Relaxed surfaces of Hf4PtC3 (P63/mmc)

Miller indices refer to the conventional cell with roughly a = 3.3 Å, c = 23.8 Å. A slab's termination, or an adsorbate's site, needn't be the most stable one. Unless it was free, the lattice is the bulk crystal's, which may come from another functional.

A (0001) slab with Pt beyond the crystal's formula (6 C, 8 Hf and 3 Pt atoms), relaxed in r2SCAN:
17
Lattice="3.2983 0 0 -1.6492 2.8564 0 0 0 38.9413" pbc="T T F"
Pt 0 1.904 7.625
Hf 0 0 9.539
C 1.649 0.952 10.768
Hf 0 1.904 12.189
C 0 0 13.48
Hf 1.649 0.952 14.791
C 0 1.904 16.201
Hf 0 0 17.424
Pt 1.649 0.952 19.471
Hf 0 0 21.518
C 0 1.904 22.741
Hf 1.649 0.952 24.151
C 0 0 25.461
Hf 0 1.904 26.752
C 1.649 0.952 28.174
Hf 0 0 29.402
Pt 0 1.904 31.317

A (0001) slab (12 C, 16 Hf and 4 Pt atoms), relaxed in r2SCAN:
32
Lattice="3.2983 0 0 0 5.7129 0 0 0 38.9413" pbc="T T F"
Pt 1.649 4.702 7.706
Hf 1.649 2.903 9.59
Hf 0 5.684 9.569
C 1.649 0.953 10.754
C 0 3.809 10.775
Hf 0 1.9 12.194
Hf 1.649 4.773 12.215
C 0 0.006 13.491
C 1.649 2.858 13.488
Hf 1.649 0.958 14.79
Hf 0 3.811 14.791
C 0 1.91 16.208
C 1.649 4.763 16.209
Hf 0 0.004 17.422
Hf 1.649 2.859 17.422
Pt 1.649 0.955 19.471
Pt 0 3.812 19.47
Hf 0 0.003 21.519
Hf 1.649 2.86 21.519
C 0 1.907 22.732
C 1.649 4.766 22.733
Hf 1.649 0.954 24.15
Hf 0 3.814 24.152
C 0 0.002 25.454
C 1.649 2.862 25.45
Hf 0 1.917 26.727
Hf 1.649 4.756 26.747
C 1.649 0.953 28.166
C 0 3.81 28.188
Hf 0 0.047 29.351
Hf 1.649 2.827 29.372
Pt 0 1.846 31.236

A (0001) slab with CHf2 beyond the crystal's formula (7 C, 10 Hf and 2 Pt atoms), relaxed in r2SCAN:
19
Lattice="3.2983 0 0 -1.6492 2.8564 0 0 0 41.5336" pbc="T T F"
Hf 1.649 0.952 7.574
C 0 0 8.726
Hf 0 1.904 10.124
C 1.649 0.952 11.499
Hf 0 0 12.716
Pt 0 1.904 14.784
Hf 0 0 16.834
C 1.649 0.952 18.048
Hf 0 1.904 19.47
C 0 0 20.767
Hf 1.649 0.952 22.063
C 0 1.904 23.486
Hf 0 0 24.7
Pt 1.649 0.952 26.749
Hf 0 0 28.818
C 0 1.904 30.035
Hf 1.649 0.952 31.41
C 0 0 32.807
Hf 0 1.904 33.959
